Relaxed structures from a DFT study of the reaction C2H5O* + H2 → EtOH + H* at a full inhibitor layer of ethanol (bound by EtOH → C2H5O* + ½ H2; 6.7 per nm²) on bare W(110)

They can include metastable forms and reference structures, such as a clean host or a free molecule. Learned potentials proposed many of the starting structures, and made any amorphous part.

A slab (C20H52O10W84), relaxed in r2SCAN+rVV10 with the first 42 atoms held:
166
Lattice="12.9382 0 0 -5.9863 11.47 0 0 0 27.5" pbc="T T F"
W 3.862 0.273 6
W 11.586 0.819 6
W 6.373 1.365 6
W 1.159 1.912 6
W 8.883 2.458 6
W 3.669 3.004 6
W -1.545 3.55 6
W 6.179 4.096 6
W 0.965 4.643 6
W 8.69 5.189 6
W 3.476 5.735 6
W -1.738 6.281 6
W 5.986 6.827 6
W 0.772 7.374 6
W 8.497 7.92 6
W 3.283 8.466 6
W -1.931 9.012 6
W 5.793 9.558 6
W 0.579 10.104 6
W -4.635 10.651 6
W 3.09 11.197 6
W 0 0 8.235
W 7.724 0.546 8.235
W 2.51 1.092 8.235
W 10.235 1.639 8.235
W 5.021 2.185 8.235
W -0.193 2.731 8.235
W 7.531 3.277 8.235
W 2.317 3.823 8.235
W 10.042 4.37 8.235
W 4.828 4.916 8.235
W -0.386 5.462 8.235
W 7.338 6.008 8.235
W 2.124 6.554 8.235
W -3.09 7.101 8.235
W 4.635 7.647 8.235
W -0.579 8.193 8.235
W 7.145 8.739 8.235
W 1.931 9.285 8.235
W -3.283 9.832 8.235
W 4.441 10.378 8.235
W -0.772 10.924 8.235
W 8.892 2.471 10.443
W 3.863 0.272 10.485
W 11.58 0.815 10.485
W 6.363 1.371 10.454
W 1.158 1.911 10.465
W 3.666 3.014 10.508
W -1.544 3.549 10.478
W 6.2 4.13 10.462
W 0.96 4.642 10.473
W 8.705 5.21 10.48
W 3.484 5.748 10.481
W -1.729 6.291 10.47
W 5.986 6.828 10.473
W 0.763 7.373 10.47
W 8.492 7.897 10.498
W 3.283 8.462 10.467
W -1.937 9.011 10.48
W 5.772 9.528 10.517
W 0.564 10.085 10.457
W -4.636 10.647 10.462
W 3.09 11.185 10.466
W 7.699 0.522 12.507
W 0.055 0.07 12.625
W 2.426 1.032 12.639
W -0.266 2.712 12.645
W 7.552 3.266 12.602
W 10.014 4.402 12.585
W 4.895 4.99 12.621
W 2.19 6.489 12.568
W 7.093 8.722 12.601
W -3.2 9.846 12.649
W 10.223 1.639 12.716
W 5.127 2.173 12.662
W 2.329 3.748 12.685
W -0.358 5.447 12.691
W -3.05 7.121 12.683
W -0.519 8.136 12.669
W 1.905 9.313 12.661
W 4.291 10.387 12.689
W -0.808 10.948 12.678
W 7.348 6.044 12.87
W 4.628 7.707 12.91
H 9.215 3.104 13.737
H 5.866 3.546 13.735
O 3.143 5.155 14.055
O 6.668 10.14 14.16
O 10.258 0.243 14.336
O 5.084 0.846 14.323
O 2.624 2.336 14.294
O -0.154 4.093 14.341
O -3.34 8.501 14.347
O 0.772 8.733 14.361
O 7.388 5.977 14.785
O 4.555 7.803 14.831
H 2.347 11.436 15.025
H 6.919 1.345 15.118
H 10.881 3.889 15.131
H 1.027 6.814 15.067
H 0.919 1.635 15.197
H -1.44 8.504 15.168
H -4.633 10.798 15.208
C 1.323 7.837 15.341
H 2.41 7.916 15.275
C 9.357 0.071 15.424
H 9.279 5.547 15.445
C -2.44 8.885 15.401
H -2.359 9.978 15.386
C 7.376 10.254 15.406
C 5.909 1.074 15.463
C 1.868 2.106 15.49
C -1.015 3.958 15.474
C 3.114 5.189 15.497
H 5.184 4.704 15.702
H 7.659 9.246 15.711
H 4.108 3.318 15.792
H 2.121 4.855 15.802
C 8.256 5.666 15.838
H 3.23 6.23 15.778
H 0.244 10.46 15.763
H 9.324 2.164 15.857
H 1.622 3.067 15.945
H 7.668 3.596 15.861
H -1.075 6.054 15.896
H 3.604 10.583 15.9
H 2.982 0.335 15.969
H 5.52 1.951 15.988
H -0.78 3.005 15.965
C 5.286 7.622 16.024
H 6.196 8.218 15.969
H 12.282 0.487 16.131
C 4.22 4.357 16.078
H 5.612 6.585 16.098
C 9.451 1.223 16.394
C -0.853 5.121 16.422
C -0.04 11.331 16.354
C 2.622 1.233 16.469
H 8.262 6.517 16.528
C 6.542 10.944 16.451
C 7.816 4.414 16.571
H 5.611 10.408 16.625
H 0.161 5.18 16.822
C 0.889 8.131 16.762
C -2.861 8.422 16.78
H -1.009 11.142 16.818
H 10.416 1.243 16.901
H 3.481 1.745 16.9
H -2.769 7.342 16.888
H -0.194 8.144 16.873
H -3.884 8.712 17.019
H 6.88 4.575 17.107
H 1.291 9.079 17.119
H 8.666 1.154 17.151
H 4.218 4.442 17.169
H 4.048 9.005 17.158
H 0.694 11.469 17.151
H 1.957 0.943 17.286
H 8.578 4.114 17.295
H -1.547 5.02 17.261
C 4.484 8.009 17.255
H 1.277 7.34 17.41
H 7.094 10.989 17.393
H 3.669 7.311 17.454
H -2.206 8.892 17.519
H 5.142 8.01 18.128

A slab (C20H52O10W84), relaxed in r2SCAN+rVV10 with the first 42 atoms held:
166
Lattice="12.9382 0 0 -5.9863 11.47 0 0 0 27.5" pbc="T T F"
W 3.862 0.273 6
W 11.586 0.819 6
W 6.373 1.365 6
W 1.159 1.912 6
W 8.883 2.458 6
W 3.669 3.004 6
W -1.545 3.55 6
W 6.179 4.096 6
W 0.965 4.643 6
W 8.69 5.189 6
W 3.476 5.735 6
W -1.738 6.281 6
W 5.986 6.827 6
W 0.772 7.374 6
W 8.497 7.92 6
W 3.283 8.466 6
W -1.931 9.012 6
W 5.793 9.558 6
W 0.579 10.104 6
W -4.635 10.651 6
W 3.09 11.197 6
W 0 0 8.235
W 7.724 0.546 8.235
W 2.51 1.092 8.235
W 10.235 1.639 8.235
W 5.021 2.185 8.235
W -0.193 2.731 8.235
W 7.531 3.277 8.235
W 2.317 3.823 8.235
W 10.042 4.37 8.235
W 4.828 4.916 8.235
W -0.386 5.462 8.235
W 7.338 6.008 8.235
W 2.124 6.554 8.235
W -3.09 7.101 8.235
W 4.635 7.647 8.235
W -0.579 8.193 8.235
W 7.145 8.739 8.235
W 1.931 9.285 8.235
W -3.283 9.832 8.235
W 4.441 10.378 8.235
W -0.772 10.924 8.235
W 8.898 2.471 10.437
W 3.867 0.28 10.486
W 11.586 0.821 10.492
W 6.358 1.381 10.467
W 1.157 1.911 10.466
W 3.671 3.017 10.516
W -1.541 3.547 10.481
W 6.197 4.124 10.473
W 0.958 4.644 10.469
W 8.702 5.204 10.482
W 3.487 5.751 10.477
W -1.73 6.287 10.469
W 5.99 6.835 10.466
W 0.763 7.371 10.467
W 8.489 7.896 10.502
W 3.282 8.464 10.462
W -1.94 9.007 10.472
W 5.775 9.534 10.521
W 0.561 10.087 10.452
W -4.641 10.644 10.461
W 3.09 11.189 10.46
W 7.705 0.528 12.5
W 0.068 0.066 12.65
W 2.446 1.016 12.608
W 7.52 3.274 12.625
W 10.009 4.391 12.583
W 4.895 5.042 12.573
W 2.182 6.494 12.572
W 7.097 8.734 12.62
W 1.901 9.32 12.645
W -3.186 9.837 12.642
W 10.227 1.641 12.71
W -0.244 2.716 12.666
W 2.342 3.758 12.671
W -0.341 5.434 12.691
W -3.048 7.108 12.683
W -0.519 8.124 12.664
W 4.291 10.396 12.66
W -0.811 10.922 12.665
W 5.152 2.157 12.779
W 7.338 6.043 12.871
W 4.63 7.75 12.914
H 9.2 3.105 13.739
H 6.191 3.111 13.978
O 3.187 5.145 14.038
O 2.898 2.326 14.186
O 6.799 10.136 14.223
O 10.341 0.225 14.315
O -3.33 8.5 14.336
O 0.761 8.7 14.337
O 5.201 0.728 14.368
O -0.181 4.164 14.384
O 7.354 5.916 14.788
H 1.612 6.891 14.798
O 4.55 7.882 14.832
H 7.13 1.04 15.037
H -1.425 8.678 15.13
H 1.234 1.698 15.194
H 10.958 3.583 15.228
H -4.467 10.854 15.169
H 2.558 11.153 15.163
C 1.372 7.848 15.299
C 6.119 0.879 15.447
C 2.204 2.144 15.442
H 9.255 5.487 15.404
C -2.461 8.876 15.417
C -5.391 10.328 15.433
C -1.11 4.204 15.477
C 3.242 5.241 15.478
H -2.54 9.959 15.539
C 3.573 11.439 15.476
H 5.337 4.867 15.582
H -1.462 5.236 15.576
H 2.312 8.314 15.604
H 3.351 6.297 15.701
H 4.361 3.421 15.78
C 8.243 5.6 15.824
H 7.828 9.345 15.812
H 0.326 10.256 15.794
H 9.18 2.039 15.851
H 2.006 3.127 15.862
H 7.672 3.528 15.865
H 2.276 4.906 15.863
H 6.156 8.476 15.933
H 3.219 0.331 15.975
H 12.397 0.578 16
H 5.864 1.805 15.975
C 4.416 4.478 16.02
C 5.327 7.774 16.008
H 4.004 10.561 15.962
H 5.771 6.779 16.058
H -0.389 6.973 16.176
C 9.543 1.166 16.394
C 2.957 1.285 16.426
C 6.754 11.113 16.446
C 0.113 11.156 16.368
H 8.262 6.449 16.515
C 0.501 7.521 16.487
C 7.838 4.345 16.57
H -0.181 2.695 16.724
H -2.602 7.119 16.676
C -2.78 8.194 16.728
H 10.54 1.389 16.775
H 3.873 1.756 16.778
C -0.494 3.738 16.777
H 5.88 10.559 16.79
H -0.855 11.045 16.859
H -3.813 8.361 17.036
H 0.195 8.416 17.028
H 0.369 4.35 17.05
H 6.923 4.494 17.143
H 4.468 4.6 17.106
H 0.875 11.269 17.143
H 8.88 0.99 17.244
H 1.068 6.888 17.176
H 4.043 9.035 17.238
H 2.317 1.107 17.294
H 8.633 4.053 17.262
C 4.524 8.056 17.267
H -5.56 11.335 17.314
H 3.747 7.309 17.44
H -2.129 8.607 17.502
H -1.236 3.829 17.575
H 5.198 8.037 18.128

A slab (C20H50O10W84), relaxed in r2SCAN+rVV10 with the first 42 atoms held:
164
Lattice="12.9382 0 0 -5.9863 11.47 0 0 0 27.5" pbc="T T F"
W 3.862 0.273 6
W 11.586 0.819 6
W 6.373 1.365 6
W 1.159 1.912 6
W 8.883 2.458 6
W 3.669 3.004 6
W -1.545 3.55 6
W 6.179 4.096 6
W 0.965 4.643 6
W 8.69 5.189 6
W 3.476 5.735 6
W -1.738 6.281 6
W 5.986 6.827 6
W 0.772 7.374 6
W 8.497 7.92 6
W 3.283 8.466 6
W -1.931 9.012 6
W 5.793 9.558 6
W 0.579 10.104 6
W -4.635 10.651 6
W 3.09 11.197 6
W 0 0 8.235
W 7.724 0.546 8.235
W 2.51 1.092 8.235
W 10.235 1.639 8.235
W 5.021 2.185 8.235
W -0.193 2.731 8.235
W 7.531 3.277 8.235
W 2.317 3.823 8.235
W 10.042 4.37 8.235
W 4.828 4.916 8.235
W -0.386 5.462 8.235
W 7.338 6.008 8.235
W 2.124 6.554 8.235
W -3.09 7.101 8.235
W 4.635 7.647 8.235
W -0.579 8.193 8.235
W 7.145 8.739 8.235
W 1.931 9.285 8.235
W -3.283 9.832 8.235
W 4.441 10.378 8.235
W -0.772 10.924 8.235
W 8.892 2.473 10.444
W 3.862 0.273 10.486
W 11.58 0.815 10.485
W 6.366 1.374 10.456
W 1.159 1.911 10.47
W 3.669 3.013 10.505
W -1.545 3.548 10.475
W 6.202 4.129 10.455
W 0.961 4.64 10.476
W 8.705 5.207 10.479
W 3.485 5.75 10.485
W -1.728 6.29 10.47
W 5.987 6.826 10.471
W 0.76 7.375 10.467
W 8.491 7.892 10.499
W 3.281 8.463 10.467
W -1.937 9.011 10.478
W 5.772 9.527 10.52
W 0.566 10.087 10.46
W -4.635 10.646 10.464
W 3.091 11.187 10.468
W 7.711 0.546 12.515
W 0.061 0.065 12.626
W -0.278 2.711 12.647
W 7.551 3.275 12.581
W 10.007 4.376 12.582
W 4.888 4.941 12.608
W 2.175 6.494 12.57
W 7.09 8.714 12.601
W -3.204 9.844 12.644
W 2.421 1.034 12.651
W 10.228 1.658 12.702
W 5.13 2.208 12.652
W 2.345 3.752 12.686
W -0.36 5.449 12.682
W -3.054 7.121 12.68
W -0.526 8.144 12.657
W 1.901 9.321 12.662
W 4.289 10.379 12.686
W -0.81 10.958 12.671
W 7.337 6.012 12.875
W 4.624 7.707 12.901
O 3.147 5.169 14.051
O 6.664 10.138 14.159
O 10.262 0.266 14.316
O 5.072 0.901 14.307
O 2.569 2.343 14.307
O -0.184 4.088 14.332
O -3.351 8.502 14.345
O 0.769 8.729 14.356
O 7.375 6.055 14.789
O 4.554 7.776 14.821
H 10.818 3.904 15.041
H 2.357 11.449 15.017
H 6.924 1.375 15.081
H 1.021 6.807 15.059
H 0.874 1.619 15.212
H -1.452 8.513 15.165
H -4.64 10.781 15.221
C 1.313 7.831 15.338
H 2.401 7.91 15.282
C 9.368 0.1 15.411
C 5.916 1.108 15.44
C -1.085 3.961 15.429
C -2.452 8.897 15.395
H -2.37 9.989 15.368
C 7.366 10.239 15.409
C 1.815 2.108 15.501
C 3.135 5.172 15.492
H 9.264 5.649 15.463
H 5.208 4.678 15.597
H 4.128 3.298 15.723
H 7.705 3.642 15.743
H 7.64 9.228 15.708
H 0.236 10.484 15.717
H 9.316 2.193 15.795
H 2.15 4.821 15.807
C 8.232 5.719 15.844
H 3.245 6.207 15.796
H -0.889 3.001 15.923
H 1.55 3.068 15.95
H -1.133 6.055 15.859
H 3.625 10.621 15.9
H 2.959 0.359 15.989
H 5.545 1.981 15.985
C 4.261 4.332 16.019
C 5.257 7.618 16.033
H 6.171 8.209 15.986
H 12.268 0.47 16.137
H 5.577 6.58 16.134
C -0.035 11.354 16.317
C 9.455 1.269 16.359
C -0.939 5.117 16.387
C 2.587 1.256 16.483
C 7.821 4.419 16.504
C 6.531 10.927 16.456
H 8.201 6.536 16.575
H 5.602 10.389 16.633
H 0.067 5.158 16.812
C 0.862 8.123 16.754
C -2.87 8.45 16.78
H -1.002 11.171 16.789
H 10.421 1.308 16.862
H 3.441 1.786 16.904
H -2.789 7.371 16.899
H -0.223 8.123 16.851
H 6.876 4.523 17.038
H -3.89 8.752 17.021
H 6.695 0.008 17.109
H 8.673 1.208 17.12
H 4.314 4.402 17.11
H 3.993 9.02 17.114
H 1.248 9.077 17.111
H 8.585 4.098 17.217
H -1.655 5.022 17.207
C 4.432 8.029 17.241
H 1.933 0.962 17.307
H 1.251 7.338 17.409
H 3.618 7.331 17.444
H 7.085 10.975 17.397
H -2.208 8.922 17.511
H 5.076 8.053 18.124

A slab (C18H46O9W84), relaxed in r2SCAN+rVV10 with the first 42 atoms held:
157
Lattice="12.9382 0 0 -5.9863 11.47 0 0 0 27.5" pbc="T T F"
W 3.862 0.273 6
W 11.586 0.819 6
W 6.373 1.365 6
W 1.159 1.912 6
W 8.883 2.458 6
W 3.669 3.004 6
W -1.545 3.55 6
W 6.179 4.096 6
W 0.965 4.643 6
W 8.69 5.189 6
W 3.476 5.735 6
W -1.738 6.281 6
W 5.986 6.827 6
W 0.772 7.374 6
W 8.497 7.92 6
W 3.283 8.466 6
W -1.931 9.012 6
W 5.793 9.558 6
W 0.579 10.104 6
W -4.635 10.651 6
W 3.09 11.197 6
W 0 0 8.235
W 7.724 0.546 8.235
W 2.51 1.092 8.235
W 10.235 1.639 8.235
W 5.021 2.185 8.235
W -0.193 2.731 8.235
W 7.531 3.277 8.235
W 2.317 3.823 8.235
W 10.042 4.37 8.235
W 4.828 4.916 8.235
W -0.386 5.462 8.235
W 7.338 6.008 8.235
W 2.124 6.554 8.235
W -3.09 7.101 8.235
W 4.635 7.647 8.235
W -0.579 8.193 8.235
W 7.145 8.739 8.235
W 1.931 9.285 8.235
W -3.283 9.832 8.235
W 4.441 10.378 8.235
W -0.772 10.924 8.235
W 8.894 2.471 10.448
W 6.19 4.102 10.442
W 3.862 0.273 10.485
W 11.578 0.821 10.492
W 6.363 1.371 10.458
W 1.157 1.915 10.47
W 3.668 3.016 10.508
W -1.545 3.549 10.48
W 0.962 4.642 10.48
W 8.707 5.205 10.464
W 3.485 5.745 10.489
W -1.73 6.29 10.476
W 5.99 6.827 10.47
W 0.761 7.375 10.474
W 8.506 7.924 10.483
W 3.285 8.456 10.467
W -1.932 9.009 10.487
W 5.774 9.533 10.523
W 0.568 10.085 10.457
W -4.639 10.65 10.472
W 3.089 11.184 10.468
W 7.696 0.528 12.512
W 0.059 0.065 12.638
W 7.515 3.307 12.618
W 9.996 4.406 12.583
W 7.328 6.037 12.601
W 2.186 6.486 12.575
W 7.112 8.715 12.636
W 2.422 1.034 12.653
W 10.242 1.649 12.732
W 5.116 2.204 12.666
W -0.281 2.726 12.651
W 2.36 3.759 12.689
W 4.914 4.911 12.651
W -0.355 5.462 12.694
W -3.094 7.119 12.701
W -0.522 8.144 12.668
W 1.909 9.324 12.667
W -3.175 9.862 12.656
W 4.288 10.372 12.672
W -0.813 10.959 12.685
W 4.674 7.701 12.903
H 8.444 1.924 13.616
O 3.201 5.175 14.061
O 6.784 10.121 14.206
O 10.32 0.229 14.334
O 5.1 0.894 14.313
O 2.59 2.346 14.303
O -0.158 4.093 14.334
O -3.39 8.52 14.299
O 0.786 8.709 14.36
O 4.655 7.718 14.83
H 2.422 11.362 15.039
H -2.077 4.063 15.118
H 1.035 6.798 15.091
H 6.916 1.346 15.191
H 0.905 1.629 15.233
H -4.579 10.916 15.247
C 1.347 7.822 15.343
H 2.435 7.886 15.26
H -1.612 8.405 15.335
C 9.424 0.065 15.435
C 5.899 1.064 15.487
C 1.852 2.113 15.508
C -1.031 3.948 15.456
C 3.173 5.181 15.506
C -2.684 8.527 15.538
C 7.472 10.312 15.452
H 4.162 3.301 15.685
H 6.068 6.473 15.665
H 6.445 8.176 15.685
H 0.234 10.436 15.687
H 9.187 2.171 15.814
H -0.935 2.922 15.829
H 5.245 4.679 15.799
H 2.174 4.853 15.798
H 3.303 6.215 15.808
C 5.63 7.468 15.822
H 7.822 9.341 15.802
H -3.119 6.457 15.915
H 3.047 0.388 15.95
H 5.493 1.91 16.047
H 1.6 3.073 15.961
H -2.817 9.509 16.007
H 3.721 10.614 15.957
H 12.225 0.465 16.126
C 4.257 4.308 16.075
H -0.786 5.969 16.126
C -0.082 11.274 16.309
C 9.444 1.26 16.36
C -3.208 7.419 16.426
C 2.64 1.254 16.473
C -0.707 4.958 16.529
C 6.572 10.957 16.473
H 8.674 7.572 16.663
H 5.691 10.341 16.651
H -1.07 11.052 16.716
H 10.424 1.396 16.818
C 0.943 8.15 16.766
H 3.472 1.796 16.921
H 0.303 4.817 16.922
H -0.14 8.203 16.89
H 1.376 9.093 17.097
H 0.615 11.373 17.145
H 8.713 1.12 17.16
H 4.181 4.284 17.166
C 5.058 7.614 17.221
H 1.989 0.912 17.28
H 4.526 8.563 17.32
H -1.412 4.862 17.358
H -2.645 7.377 17.361
H 1.318 7.358 17.421
H 7.105 11.072 17.42
H 4.364 6.811 17.474
H 5.868 7.598 17.954

A slab (C18H46O9W84), relaxed in r2SCAN+rVV10 with the first 42 atoms held:
157
Lattice="12.9382 0 0 -5.9863 11.47 0 0 0 27.5" pbc="T T F"
W 3.862 0.273 6
W 11.586 0.819 6
W 6.373 1.366 6
W 1.159 1.912 6
W 8.883 2.458 6
W 3.669 3.004 6
W -1.545 3.55 6
W 6.18 4.096 6
W 0.966 4.643 6
W 8.69 5.189 6
W 3.476 5.735 6
W -1.738 6.281 6
W 5.986 6.827 6
W 0.772 7.374 6
W 8.497 7.92 6
W 3.283 8.466 6
W -1.931 9.012 6
W 5.793 9.558 6
W 0.579 10.104 6
W -4.635 10.651 6
W 3.09 11.197 6
W 0 0 8.235
W 7.724 0.546 8.235
W 2.51 1.092 8.235
W 10.235 1.639 8.235
W 5.021 2.185 8.235
W -0.193 2.731 8.235
W 7.531 3.277 8.235
W 2.317 3.823 8.235
W 10.042 4.37 8.235
W 4.828 4.916 8.235
W -0.386 5.462 8.235
W 7.338 6.008 8.235
W 2.124 6.554 8.235
W -3.09 7.1 8.235
W 4.635 7.647 8.235
W -0.579 8.193 8.235
W 7.145 8.739 8.235
W 1.931 9.285 8.235
W -3.283 9.832 8.235
W 4.442 10.378 8.235
W -0.772 10.924 8.235
W 8.894 2.469 10.446
W 6.188 4.099 10.442
W 3.863 0.271 10.487
W 11.579 0.817 10.488
W 6.365 1.369 10.459
W 1.157 1.913 10.467
W 3.669 3.014 10.51
W -1.546 3.55 10.483
W 0.961 4.642 10.478
W 8.708 5.207 10.463
W 3.484 5.743 10.488
W -1.73 6.289 10.476
W 5.988 6.826 10.472
W 0.761 7.374 10.476
W 8.507 7.923 10.478
W 3.286 8.457 10.466
W -1.933 9.008 10.485
W 5.774 9.529 10.522
W 0.567 10.084 10.46
W -4.639 10.648 10.468
W 3.09 11.183 10.469
W 7.698 0.526 12.514
W 0.05 0.063 12.628
W 2.415 1.032 12.648
W -0.277 2.723 12.646
W 7.508 3.263 12.614
W 9.982 4.41 12.599
W 4.906 4.914 12.646
W 7.322 6.035 12.595
W 2.189 6.489 12.578
W 7.114 8.713 12.633
W 10.22 1.642 12.72
W 5.128 2.202 12.671
W 2.352 3.754 12.687
W -0.363 5.449 12.696
W -3.096 7.112 12.693
W -0.524 8.14 12.673
W 1.909 9.303 12.668
W -3.184 9.859 12.653
W 4.286 10.38 12.679
W -0.821 10.942 12.685
W 4.664 7.695 12.904
H 9.198 3.085 13.726
O 3.193 5.167 14.064
O 6.714 10.123 14.19
O 10.237 0.25 14.338
O 5.07 0.892 14.303
O 2.583 2.336 14.3
O -0.179 4.094 14.341
O -3.434 8.521 14.291
O 0.776 8.715 14.367
O 4.672 7.7 14.831
H 2.328 11.391 15.013
H 6.894 1.358 15.142
H 1.047 6.806 15.092
H 0.887 1.639 15.227
H -2.088 4.104 15.154
H -4.659 10.928 15.237
H 2.426 7.916 15.286
H -1.656 8.444 15.33
C 9.326 0.089 15.422
C 1.337 7.834 15.354
C 7.388 10.33 15.443
C 5.881 1.072 15.465
C 1.844 2.102 15.505
C -1.044 3.958 15.473
C 3.15 5.179 15.509
C -2.731 8.54 15.533
H 6.06 6.396 15.613
H 6.508 8.08 15.633
H 4.115 3.288 15.697
H 0.228 10.446 15.68
H 9.09 2.193 15.816
H -0.964 2.927 15.836
H 5.212 4.652 15.847
H 2.144 4.867 15.791
H 3.292 6.214 15.809
C 5.667 7.406 15.791
H 7.731 9.364 15.812
H 3.011 0.352 15.921
H -3.112 6.46 15.908
H 3.607 10.632 15.945
H 5.485 1.923 16.024
H 1.612 3.062 15.97
H -2.889 9.517 16.004
H 12.148 0.502 16.078
C 4.213 4.292 16.096
H -0.754 5.968 16.156
C -0.089 11.288 16.297
C 9.345 1.278 16.355
C -3.23 7.419 16.418
C 6.479 10.995 16.442
C 2.619 1.217 16.457
C -0.686 4.953 16.55
H 5.589 10.39 16.612
H 8.649 7.545 16.652
H -1.075 11.066 16.708
H 10.325 1.407 16.815
C 0.905 8.148 16.772
H 3.461 1.74 16.909
H 0.325 4.793 16.931
H -0.18 8.188 16.876
H 1.321 9.095 17.116
H 0.61 11.396 17.131
H 8.612 1.136 17.153
H 4.111 4.261 17.185
C 5.142 7.56 17.207
H 1.965 0.875 17.261
H 4.662 8.532 17.335
H -1.384 4.863 17.386
H -2.669 7.392 17.356
H 1.278 7.357 17.429
H 6.998 11.115 17.396
H 4.415 6.788 17.466
H 5.969 7.491 17.917
